Relaxed structures: amorphous SiO2/HfO2 with an oxide layer of 75% Nb and 25% Ra

Each slab has the added oxide between SiO2 below and HfO2 above. Learned potentials melted, quenched and relaxed it. DFT then relaxed only its middle, for up to 12 steps.

A slab (Hf24Nb6O113Ra2Si24), relaxed in r2SCAN:
169
Lattice="10.5 0 0 0 10.5 0 0 0 30" pbc="T T F"
O 5.556 5.339 5.34
O 2.915 6.08 5.367
O 3.831 10.454 5.38
O 4.749 7.971 5.461
O 6.627 9.704 5.484
O 1.243 9.675 5.615
Si 4.431 6.442 5.846
O 7.293 3.114 5.893
O 9.223 9.119 5.883
Si 5.069 9.499 5.92
O 1.045 4.351 6.001
O 0.517 7.113 6
Si 2.395 0.167 6.178
O 1.891 1.73 6.233
O 9.864 2.401 6.304
Si 6.113 4.17 6.339
Si 1.555 5.878 6.257
Si 0.204 8.68 6.391
Si 7.862 9.688 6.561
Si 0.844 2.901 6.737
O 4.822 3.277 6.811
Si 8.362 2.306 6.87
O 8.015 0.734 7.049
O 4.457 6.346 7.46
O 5.171 9.845 7.519
O 6.718 4.893 7.678
O 2.683 10.059 7.665
O 1.917 5.953 7.838
O 7.599 8.615 7.776
O 0.293 8.938 7.998
O 8.348 3.036 8.341
Si 4.509 2.993 8.391
O 0.941 3.118 8.351
Si 3.371 5.82 8.523
Si 4.021 10.445 8.5
O 3.85 1.557 8.59
Si 7.117 3.914 8.921
O 3.652 4.265 8.94
O 5.885 2.94 9.256
Si 7.855 8.872 9.408
Si 0.306 8.429 9.507
O 0.291 6.816 9.601
Si 0.391 2.78 9.871
O 3.316 6.685 9.864
O 4.027 9.707 9.923
O 7.481 10.412 9.909
O 9.363 8.903 9.992
O 9.706 1.637 10.075
O 7.515 4.87 10.139
O 7.225 7.562 10.139
O 1.449 9.166 10.371
O 10.463 4.239 10.46
O 1.634 2.214 10.735
Si 8.473 0.857 10.844
Si 0.105 5.802 10.854
Si 7.655 6.242 11.001
Si 2.893 9.451 11.072
Si 2.97 6.588 11.448
O 9.195 6.243 11.55
O 7.563 2.021 11.587
O 1.454 6.055 11.737
O 2.9 0.288 11.97
O 3.219 8.122 11.952
O 4.014 5.566 12.1
O 8.987 10.481 12.114
Si 1.983 1.612 12.209
O 6.63 6.166 12.231
O 0.646 1.117 12.95
Si 5.385 5.417 12.937
O 5.735 3.813 13.031
O 2.665 2.819 13.059
Nb 7.101 2.515 13.366
Si 9.783 0.433 13.459
O 8.944 1.669 14.159
O 6.162 1.249 14.299
O 8.029 3.933 14.275
O 5.153 6.091 14.373
O 9.927 9.679 14.461
O 2.841 0.892 14.796
O 2.007 7.826 14.798
O 4.618 9.168 14.89
Nb 2.74 3.106 14.972
O 2.675 4.953 15.172
Nb 4.484 0.496 15.345
Nb 9.721 3.527 15.274
O 0.004 5.15 15.333
Hf 3.94 7.362 15.409
O 0.918 2.651 15.502
O 4.419 2.713 15.639
Nb 0.581 8.618 15.684
Ra 6.379 4.755 16.493
O 1.134 9.892 16.718
O 8.986 3.493 16.907
Hf 1.434 5.522 16.902
O 5.132 7.145 16.934
O 10.262 7.343 16.856
O 4.348 0.292 17.144
O 2.681 7.003 17.187
O 2.605 4.057 17.63
Ra 8.849 0.265 17.665
O 7.851 8.47 18.526
O 7.471 2.511 18.626
O 0.217 5.364 18.647
O 10.217 2.273 18.841
O 5.306 5.329 18.846
O 8.088 5.399 18.757
Hf 4.215 7.249 18.77
O 5.325 9.015 18.913
Hf 9.336 7.27 18.953
O 10.382 8.979 18.957
Hf 4.014 0.058 19.145
O 4.747 2.087 19.05
Nb 8.89 3.656 19.152
Hf 3.825 3.906 19.258
O 2.902 8.722 19.485
O 2.945 5.884 19.744
O 2.163 0.593 19.758
O 7.495 0.284 20.17
Hf 6.791 8.891 20.276
Hf 0.906 1.98 20.414
Hf 6.383 1.976 20.37
Hf 1.208 5.357 20.446
Hf 6.632 5.539 20.448
Hf 1.151 9.205 20.356
O 2.281 3.505 20.46
O 7.952 7.157 20.645
O 7.724 3.707 20.717
O 0.24 7.198 20.743
O 5.313 7.19 20.741
O 10.255 3.829 20.838
O 5.03 0.312 20.889
O 5.172 3.835 20.922
O 10.441 0.278 20.97
O 1.091 2.004 22.529
O 6.341 2.004 22.527
O 1.093 5.504 22.531
O 6.343 5.506 22.529
O 1.095 8.999 22.533
O 6.343 9.002 22.529
O 3.815 2.012 22.723
O 9.064 2.003 22.721
O 3.813 5.515 22.724
O 9.065 5.507 22.725
O 3.815 9.01 22.724
O 9.067 9.004 22.724
Hf 4.93 0.26 23.01
Hf 10.181 0.255 23.011
Hf 4.93 3.763 23.011
Hf 10.18 3.755 23.011
Hf 4.932 7.261 23.013
Hf 10.184 7.256 23.016
Hf 2.344 2.01 24.113
Hf 7.592 2.003 24.111
Hf 2.344 5.511 24.116
Hf 7.595 5.505 24.114
Hf 2.347 9.008 24.117
Hf 7.596 9.004 24.114
O 1.049 0.26 24.486
O 3.491 0.262 24.535
O 6.297 0.258 24.485
O 8.74 0.254 24.535
O 1.048 3.761 24.486
O 3.491 3.762 24.537
O 6.298 3.759 24.485
O 8.74 3.753 24.534
O 1.053 7.255 24.492
O 3.496 7.263 24.544
O 6.303 7.256 24.487
O 8.745 7.256 24.541

A slab (Hf24Nb6O113Ra2Si24), relaxed in r2SCAN:
169
Lattice="10.5 0 0 0 10.5 0 0 0 30" pbc="T T F"
O 7.792 6.409 5.454
O 9.318 0.576 5.567
O 4.4 3.028 5.644
O 6.5 4.325 5.607
O 5.131 6.697 5.562
O 0.735 9.336 5.591
O 9.634 3.344 5.738
O 1.735 3.892 5.829
O 7.236 1.981 5.893
O 10.344 5.91 5.945
O 2.828 7.731 5.851
Si 6.416 5.857 6.028
Si 8.843 1.992 6.228
Si 5.953 2.95 6.209
O 9.013 8.357 6.207
Si 0.259 4.372 6.348
Si 9.833 9.723 6.304
Si 9.035 6.769 6.409
Si 2.049 9.017 6.449
Si 3.193 3.701 6.557
O 2.794 10.474 6.556
Si 3.943 6.858 6.664
O 3.531 5.275 7.038
O 3.059 2.506 7.679
O 6.294 5.914 7.658
O 9.304 1.963 7.797
O 5.747 2.725 7.798
Si 2.815 0.906 7.909
O 4.352 7.884 7.901
O 1.593 8.544 7.931
O 9.842 10.011 7.904
O 0.318 4.396 7.976
O 8.743 6.346 7.982
Si 10.226 0.905 8.631
O 1.346 0.961 8.6
O 3.918 0.04 8.794
Si 7.461 5.685 8.76
O 7.516 4.09 9.077
Si 4.254 8.947 9.122
Si 6.417 2.9 9.284
Si 0.564 5.149 9.363
O 0.805 6.734 9.377
Si 1.547 8.15 9.504
O 7.294 1.699 9.929
O 5.645 8.804 9.922
O 1.91 4.471 9.975
O 3.088 8.258 10.016
O 7.054 6.488 10.085
O 9.803 0.984 10.166
O 5.217 3.132 10.354
O 9.846 4.869 10.4
O 0.847 9.122 10.607
Si 6.26 7.637 10.885
Si 8.516 1.498 10.987
Si 2.158 4.779 11.535
O 8.987 2.817 11.796
Si 4.595 2.957 11.848
O 5.066 6.972 11.777
O 7.34 8.381 11.816
Si 9.785 4.219 11.89
O 2.204 6.332 11.887
O 8.097 0.384 12.058
O 3.676 1.632 12.066
O 3.538 4.173 12.064
Si 1.146 9.409 12.187
O 0.883 4.101 12.365
O 1.437 0.452 12.63
Si 7.119 9.753 12.644
O 2.457 8.681 12.81
O 5.602 10.249 12.769
O 9 5.13 12.948
O 10.308 8.818 12.917
O 5.679 3.094 13.018
Nb 3.631 7.221 13.014
Si 2.71 1.224 13.314
O 2.296 2.499 14.213
O 7.411 9.407 14.234
O 3.27 5.877 14.319
O 4.671 8.2 14.281
O 3.524 0.303 14.434
O 9.585 0.479 14.456
Nb 9.486 8.986 14.588
O 6.912 5.172 14.708
Nb 5.302 10.163 14.748
Hf 1.982 4.363 14.8
Hf 6.327 3.23 14.877
Nb 8.804 5.337 14.865
O 0.124 4.795 15.005
O 8.807 7.178 15
O 6.256 1.221 15.181
O 8.326 3.07 15.242
O 0.317 8.861 15.71
Nb 9.044 1.382 15.95
Ra 5.362 6.662 16.362
O 5.348 3.824 16.493
O 5.208 9.629 16.584
O 2.295 4.502 16.679
O 0.07 1.667 16.774
O 8.362 10.341 16.877
O 8.74 5.128 16.988
Ra 2.059 10.05 17.22
O 7.478 2.89 18.315
O 3.929 8.009 18.259
O 7.13 8.076 18.348
O 3.472 2.747 18.405
Hf 5.369 3.595 18.468
O 10.449 8.586 18.497
Hf 2.131 4.269 18.608
Nb 8.716 4.387 18.636
O 5.504 1.321 18.697
O 0.062 3.638 18.693
Hf 8.691 9.496 18.673
Hf 5.397 9.593 18.658
O 4.023 5.193 19.059
O 6.76 5.204 19.077
O 1.619 6.075 19.324
O 9.187 0.78 19.496
O 1.637 0.896 19.475
O 9.125 5.899 19.767
O 3.894 10.151 19.759
O 7.006 10.168 19.774
Hf 3.499 7.057 19.884
Hf 3.553 1.541 20.023
Hf 7.199 1.641 20
Hf 0.168 2.042 20.041
Hf 7.217 6.94 20.009
Hf 0.204 7.334 19.993
O 5.409 7.882 20.432
O 5.436 2.894 20.527
O 8.775 3.094 20.534
O 1.948 3.172 20.533
O 8.822 8.285 20.514
O 1.925 8.241 20.561
O 0.139 1.794 22.162
O 3.636 1.795 22.162
O 7.137 1.796 22.163
O 0.139 7.046 22.154
O 3.639 7.047 22.154
O 7.14 7.047 22.155
O 3.636 4.321 22.349
O 7.142 9.575 22.348
O 0.139 4.321 22.352
O 7.138 4.323 22.351
O 0.138 9.573 22.352
O 3.644 9.574 22.351
Hf 1.887 3.204 22.644
Hf 5.386 3.207 22.641
Hf 8.887 3.206 22.643
Hf 1.891 8.458 22.634
Hf 5.392 8.458 22.635
Hf 8.889 8.458 22.637
Hf 0.139 0.541 23.745
Hf 3.641 0.542 23.745
Hf 7.141 0.542 23.745
Hf 0.14 5.794 23.739
Hf 3.638 5.794 23.737
Hf 7.139 5.795 23.739
O 1.887 1.835 24.12
O 5.384 1.839 24.118
O 8.891 1.837 24.118
O 1.887 7.087 24.107
O 5.389 7.09 24.109
O 8.892 7.088 24.111
O 1.889 4.644 24.169
O 5.386 4.649 24.163
O 8.888 4.647 24.166
O 1.892 9.892 24.165
O 5.394 9.895 24.167
O 8.887 9.893 24.169

A slab (Hf24Nb6O113Ra2Si24), relaxed in r2SCAN:
169
Lattice="10.5 0 0 0 10.5 0 0 0 30" pbc="T T F"
O 3.676 7.601 5.288
O 3.082 10.198 5.422
O 5.307 5.463 5.504
O 2.122 2.226 5.585
O 2.661 4.949 5.579
O 0.123 4.007 5.78
O 5.762 9.239 5.795
Si 3.829 6.07 5.885
O 0.396 0.261 6.013
O 7.866 4.524 6.037
O 7.292 7.121 6.029
Si 4.127 9.036 5.967
O 8.884 2.026 6.138
Si 1.704 3.715 6.141
O 8.358 9.813 6.092
Si 1.979 0.696 6.161
Si 6.698 5.622 6.384
Si 9.169 3.607 6.462
Si 7.172 8.71 6.461
Si 9.377 0.523 6.59
O 3.804 6.419 7.468
O 4.008 9.13 7.584
O 1.901 3.538 7.744
O 2.336 0.606 7.756
O 6.119 5.39 7.936
O 9.402 3.874 8.047
O 7.287 8.563 8.095
O 9.405 0.626 8.217
O 8.967 6.445 8.331
Si 3.455 10.267 8.579
Si 4.685 5.792 8.659
Si 9.754 5.168 8.952
O 0.86 5.498 9.005
Si 8.414 7.812 9.006
O 4.608 0.813 9.102
Si 2.003 4.355 9.101
O 3.563 4.748 9.298
O 9.59 8.852 9.379
Si 9.274 10.425 9.649
O 2.777 9.596 9.907
O 5.196 6.539 9.97
O 7.764 0.061 10.233
O 1.462 3.301 10.207
O 5.654 3.092 10.394
O 7.843 7.228 10.412
Si 4.777 1.719 10.478
O 9.31 4.944 10.459
O 5.702 8.929 10.57
O 10.259 0.54 10.757
Si 5.164 7.543 11.221
Si 6.609 10.064 11.232
Si 8.384 5.963 11.309
O 3.422 2.095 11.379
Si 2.635 9.015 11.449
O 5.584 0.775 11.517
O 3.624 7.737 11.637
Si 1.988 2.909 11.655
O 7.186 4.983 11.696
O 1.144 8.425 11.749
Si 6.004 3.925 11.794
O 4.694 4.744 12.242
Si 10.242 0.899 12.349
O 9.318 6.629 12.43
O 1.055 1.881 12.5
O 2.176 4.273 12.511
O 6.106 7.249 12.53
O 3.098 10.15 12.51
O 7.213 9.587 12.669
O 8.873 1.656 12.765
O 6.343 2.852 12.926
Nb 10.313 8.147 13.128
O 10.256 10.085 13.278
Si 3.561 4.499 13.373
Si 6.803 8.261 13.617
Nb 3.746 1.065 13.712
Nb 7.439 1.726 14.032
O 3.705 3.024 14.069
O 5.53 0.797 14.314
O 3.571 5.767 14.362
O 0.733 7.537 14.434
O 8.164 7.912 14.435
O 5.609 8.614 14.672
O 2.819 0.673 15.094
O 7.99 3.056 15.069
O 7.717 0.425 15.435
Nb 4.51 6.369 16.045
Nb 6.153 9.974 16.021
O 6.338 6.161 16.06
O 9.033 5.289 16.337
Ra 1.157 5.776 16.483
Hf 8.194 7.065 16.585
O 4.966 0.345 16.93
O 3.823 4.964 16.852
O 3.563 7.76 16.91
Hf 8.51 3.528 17.013
O 9.953 7.844 17.14
O 6.859 8.648 17.186
Ra 3.291 2.408 17.44
O 10.212 2.716 17.403
O 6.811 2.59 17.647
O 7.998 6.628 18.609
O 1.592 7.005 18.834
O 1.419 4.453 18.922
O 5.04 6.934 18.924
Hf 3.329 8.145 18.98
O 1.525 9.511 18.975
O 8.502 3.935 19.094
O 5.172 4.347 19.061
Hf 10.391 8.226 19.051
O 5.017 9.428 19.141
O 8.535 9.265 19.162
Hf 6.686 8.111 19.33
Hf 0.126 3.016 19.383
Nb 6.362 2.984 19.424
O 1.797 1.857 19.555
O 4.753 1.888 19.622
O 7.025 1.384 20.43
O 10.001 1.374 20.408
O 10.111 6.717 20.4
Hf 8.444 5.531 20.471
Hf 1.588 5.648 20.509
Hf 1.412 0.243 20.566
Hf 5.125 0.234 20.606
Hf 4.898 5.646 20.583
Hf 8.542 0.08 20.65
O 3.262 6.975 20.677
O 6.788 6.721 20.837
O 6.769 4.158 21.046
O 10.304 4.255 21.042
O 10.324 9.418 21.048
O 3.256 9.874 21.009
O 3.244 4.455 21.097
O 6.739 9.42 21.067
O 1.515 0.194 22.711
O 5.015 0.197 22.706
O 8.506 0.196 22.708
O 1.517 5.445 22.715
O 5.019 5.448 22.717
O 8.508 5.446 22.719
O 1.519 2.917 22.904
O 5.016 2.919 22.91
O 8.514 2.92 22.907
O 1.518 8.166 22.907
O 5.021 8.166 22.91
O 8.517 8.166 22.907
Hf 3.268 4.033 23.198
Hf 6.765 4.036 23.201
Hf 10.267 4.033 23.196
Hf 3.27 9.28 23.191
Hf 6.767 9.282 23.191
Hf 10.266 9.281 23.192
Hf 1.517 1.444 24.294
Hf 5.015 1.442 24.294
Hf 8.513 1.446 24.293
Hf 1.518 6.696 24.299
Hf 5.019 6.695 24.304
Hf 8.516 6.697 24.303
O 3.269 0.146 24.664
O 6.762 0.149 24.665
O 10.259 0.149 24.664
O 3.264 2.589 24.723
O 6.765 2.591 24.723
O 10.268 2.589 24.716
O 3.267 5.399 24.673
O 6.764 5.399 24.681
O 10.268 5.399 24.671
O 3.268 7.841 24.721
O 6.77 7.844 24.726
O 10.268 7.842 24.721

A slab (Hf24Nb6O113Ra2Si24), relaxed in r2SCAN:
169
Lattice="10.5 0 0 0 10.5 0 0 0 30" pbc="T T F"
O 2.317 4.683 5.3
O 4.77 3.497 5.493
O 10.159 4.002 5.462
O 4.715 6.122 5.571
O 7.372 3.883 5.852
Si 3.841 4.795 5.892
O 1.594 2.268 6.074
Si 1.159 3.825 6.089
O 6.919 7.622 6.104
O 6.469 1.469 6.326
O 2.811 0.039 6.446
Si 6.066 3.047 6.376
Si 8.874 3.632 6.414
O 8.157 9.908 6.447
Si 5.41 7.195 6.58
O 4.389 8.449 6.649
O 8.982 2.022 6.707
O 9.612 7.793 6.861
Si 7.846 0.887 7.003
Si 8.081 8.376 6.988
Si 2.26 1.358 7.223
Si 3.17 9.232 7.339
O 3.602 4.779 7.491
O 1.856 8.238 7.506
O 1.033 4.197 7.675
O 8.996 4.578 7.737
O 5.712 3.369 7.948
O 3.384 2.216 8.035
Si 0.318 7.854 7.982
O 5.585 6.609 8.096
O 1.217 0.791 8.325
Si 4.162 3.597 8.434
O 7.567 8.204 8.547
O 7.768 0.681 8.589
Si 10.361 4.846 8.589
O 3.718 9.927 8.716
O 0.245 6.421 8.755
O 10.392 9.069 8.958
Si 6.419 7.308 9.295
Si 0.458 0.039 9.532
O 10.35 4.042 9.942
O 5.695 0.203 10.043
O 4.082 4.052 9.953
Si 7.299 0.238 10.065
O 10.021 1.282 10.094
O 5.287 8.175 10.074
Si 4.536 9.604 10.086
O 7.089 6.312 10.381
O 8.07 9.408 10.656
Si 10.28 2.72 10.857
O 1.293 10.15 10.861
O 6.278 3.287 11.19
O 7.581 1.137 11.354
Si 4.823 3.971 11.387
O 3.701 9.704 11.476
O 1.212 2.706 11.587
O 9.021 3.101 11.791
O 5.18 5.452 11.947
Si 7.492 2.599 11.987
Si 6.692 6.098 11.967
Si 2.26 10.074 12.153
O 3.838 3.046 12.268
Nb 8.512 9.211 12.494
O 6.823 7.605 12.636
Si 2.347 2.602 12.731
O 9.835 7.859 12.706
O 7.663 5.145 12.829
O 2.379 0.969 13.025
O 9.49 0.1 13.188
O 1.722 8.917 13.174
O 1.395 6.221 13.337
O 7.231 2.466 13.583
Si 0.703 7.673 13.605
O 7.249 9.828 13.74
O 1.995 3.647 13.915
O 4.438 7.028 14.091
Nb 5.66 8.222 14.241
O 9.588 2.52 14.523
Hf 8.261 4.312 14.545
Si 1.424 5.053 14.498
Nb 8.257 0.97 14.689
O 4.701 9.726 14.788
O 10.351 4.844 14.95
O 0.317 7.776 15.169
O 8.359 6.121 15.615
O 6.561 4.648 15.691
O 2.066 5.625 15.876
O 6.942 0.382 15.991
O 9.498 0.405 16.016
O 6.381 8.016 16.007
O 7.962 2.673 16.126
Ra 1.653 10.015 16.111
O 1.629 2.398 16.473
Hf 10.239 2.842 16.532
Hf 10.154 6.373 16.668
Nb 5.129 9.721 16.78
O 4.656 3.155 16.857
O 4.112 0.697 17.031
Nb 6.869 6.278 17.041
O 3.783 8.423 17.034
O 4.995 6.042 17.143
Nb 6.425 3.297 17.193
O 10.142 4.575 17.516
Hf 3.12 6.394 17.506
Hf 8.227 0.517 17.719
Hf 3.074 2.363 17.845
O 8.533 7.163 17.785
O 1.078 7.174 17.988
O 9.578 1.925 18.164
O 7.1 4.704 18.243
O 6.309 9.914 18.301
O 6.754 1.844 18.408
O 2.027 0.718 18.515
O 2.897 4.383 18.549
O 8.96 9.683 18.925
O 6.346 7.196 19.082
O 3.242 7.244 19.375
Hf 8.151 8.083 19.672
O 4.1 2.048 19.785
Hf 5.765 0.673 20.022
Hf 1.181 7.332 20.048
Ra 9.528 3.699 20.188
O 9.731 7.007 20.16
O 4.204 9.771 20.283
Hf 2.476 0.435 20.377
Hf 4.92 7.648 20.436
Hf 3.341 4.24 20.534
O 1.686 5.509 20.848
O 4.716 5.609 20.819
O 1.445 9.19 20.798
O 1.692 2.274 20.898
O 6.642 9.069 20.853
O 6.775 1.989 20.957
O 2.916 0.417 22.522
O 8.168 0.41 22.53
O 2.914 3.919 22.526
O 8.165 3.916 22.529
O 2.91 7.426 22.524
O 8.162 7.415 22.528
O 0.391 0.418 22.717
O 5.642 0.417 22.723
O 0.389 3.919 22.718
O 5.642 3.917 22.723
O 0.386 7.419 22.718
O 5.637 7.417 22.72
Hf 1.507 2.168 23.007
Hf 6.757 2.166 23.016
Hf 1.503 5.671 23.009
Hf 6.754 5.669 23.014
Hf 1.506 9.169 23.006
Hf 6.755 9.167 23.013
Hf 4.17 0.416 24.108
Hf 9.424 0.414 24.109
Hf 4.17 3.916 24.11
Hf 9.422 3.916 24.111
Hf 4.167 7.418 24.108
Hf 9.419 7.417 24.11
O 0.071 2.166 24.531
O 2.878 2.169 24.479
O 5.318 2.166 24.536
O 8.131 2.169 24.485
O 0.068 5.668 24.533
O 2.874 5.672 24.48
O 5.315 5.668 24.536
O 8.128 5.669 24.484
O 0.07 9.167 24.533
O 2.877 9.173 24.48
O 5.317 9.165 24.536
O 8.128 9.166 24.486

A slab (Hf24Nb6O113Ra2Si24), relaxed in r2SCAN:
169
Lattice="10.5 0 0 0 10.5 0 0 0 30" pbc="T T F"
O 1.498 8.148 5.201
O 4.139 8.991 5.331
O 9.318 9.075 5.303
O 3.448 6.298 5.621
O 6.758 9.815 5.571
Si 2.994 7.885 5.804
Si 0.307 8.926 5.992
O 0.81 10.486 6.096
Si 8.231 9.89 6.229
Si 5.265 9.789 6.257
O 5.073 0.924 6.431
O 8.931 0.849 6.621
O 4.364 3.748 6.662
O 0.397 2.699 6.873
Si 3.603 5.219 6.882
Si 0.012 1.104 6.984
Si 4.455 2.186 7.268
O 2.082 4.79 7.312
O 2.825 8.132 7.412
O 10.45 8.149 7.411
O 2.952 1.601 7.467
O 5.263 8.869 7.634
O 8.076 9.159 7.662
Si 1.056 3.74 7.982
O 4.382 6.175 7.99
O 8.307 6.559 8.082
Si 9.045 8.014 8.24
Si 4.171 7.804 8.27
O 0.596 0.721 8.482
O 5.297 2.321 8.667
Si 2.056 1.378 8.8
O 6.665 4.502 8.783
O 10.365 4.466 8.789
O 1.803 2.928 9.198
Si 7.438 5.825 9.277
Si 6.025 3.315 9.717
O 2.894 0.414 9.846
O 4.083 8.066 9.838
O 9.268 8.501 9.751
O 6.425 6.872 9.992
Si 10.075 5.088 10.25
O 8.48 5.282 10.399
O 0.181 6.557 10.585
O 7.157 2.631 10.665
O 4.849 3.911 10.658
Si 5.191 7.466 10.868
Si 9.804 7.83 11.096
O 0.188 4.159 11.39
Si 2.927 0.384 11.485
O 1.716 1.454 11.689
O 9.468 1.672 11.679
O 4.406 6.312 11.665
O 5.684 8.719 11.748
Si 4.244 4.719 11.91
O 0.275 8.755 11.947
O 7.106 0.431 12.03
O 4.468 0.6 11.999
Si 7.853 1.885 11.952
O 8.5 7.63 12.031
O 2.695 4.34 12.118
Si 0.344 1.659 12.533
O 2.505 9.671 12.519
Si 5.749 10.171 12.465
Si 1.184 4.292 12.659
Si 1.036 9.415 13.176
O 5.052 4.337 13.255
O 7.767 2.611 13.383
O 0.761 2.925 13.45
O 0.28 0.357 13.519
O 6.315 6.628 13.583
O 0.875 5.488 13.675
Nb 7.894 7.642 13.827
O 5.887 9.783 14.059
Si 5.613 5.379 14.375
O 9.157 6.546 14.411
O 8.522 9.373 14.523
O 0.876 8.801 14.658
O 6.822 4.668 15.179
O 4.373 5.832 15.301
Hf 7.732 2.908 15.392
Nb 0.032 5.406 15.433
O 6.234 1.442 15.496
O 9.696 3.751 15.572
Nb 7.026 10.255 15.631
O 7.081 7.806 15.801
Nb 10.314 10.134 15.775
O 8.676 0.881 15.901
O 1.045 0.812 16.215
O 1.577 5.496 16.398
Ra 3.655 1.331 16.788
O 9.331 6.061 16.868
Hf 3.673 5.72 17.136
Nb 7.541 6.623 17.182
O 7.311 3.21 17.403
O 10.028 9.239 17.352
O 6.384 9.925 17.381
O 3.492 3.779 17.529
O 5.921 5.74 17.478
O 3.261 7.556 17.956
O 7.773 8.087 18.313
Ra 10.037 3.421 18.358
O 1.92 1.953 19.006
Hf 6.435 3.992 18.961
O 7.967 5.444 19.083
O 4.659 10.304 19.196
O 8.278 0.041 19.27
O 1.547 4.894 19.298
O 4.536 5.155 19.326
Nb 6.606 9.352 19.348
Hf 3.175 8.823 19.44
Hf 9.802 9.076 19.434
O 1.322 9.721 19.394
O 4.966 2.559 19.557
Hf 3.072 3.566 19.617
O 10.266 7.244 20.042
O 5.314 8.004 19.964
O 7.559 2.825 20.199
O 7.91 8.291 20.604
Hf 1.365 0.959 20.712
O 10.22 2.111 20.686
Hf 1.229 6.049 20.826
Hf 8.373 6.322 20.82
O 2.82 7.406 20.779
Hf 4.617 1.05 20.864
Hf 8.451 1.261 20.905
Hf 4.654 6.305 20.905
O 6.477 0.036 21.148
O 2.979 2.23 21.236
O 6.496 5.383 21.273
O 10.045 10.139 21.262
O 3.108 10.171 21.293
O 3.061 4.939 21.386
O 9.973 5.102 21.376
O 1.287 0.949 22.983
O 4.772 0.941 22.978
O 8.292 0.943 22.983
O 1.289 6.198 22.978
O 4.788 6.194 22.981
O 8.27 6.197 22.983
O 1.282 3.675 23.181
O 4.781 3.665 23.165
O 8.277 3.671 23.171
O 1.287 8.921 23.17
O 4.785 8.917 23.172
O 8.289 8.921 23.18
Hf 3.035 4.788 23.462
Hf 6.527 4.79 23.466
Hf 10.029 4.786 23.463
Hf 3.036 10.038 23.464
Hf 6.535 10.032 23.462
Hf 10.039 10.04 23.47
Hf 1.283 2.202 24.567
Hf 4.779 2.201 24.559
Hf 8.28 2.204 24.561
Hf 8.283 7.45 24.567
Hf 1.287 7.454 24.561
Hf 4.784 7.45 24.565
O 3.031 0.91 24.939
O 6.53 0.91 24.925
O 10.037 0.912 24.941
O 3.037 6.161 24.933
O 6.529 6.158 24.944
O 10.032 6.161 24.929
O 3.037 3.353 24.99
O 6.527 3.351 24.99
O 10.025 3.351 24.989
O 3.034 8.603 24.991
O 6.534 8.6 24.992
O 10.039 8.6 24.993
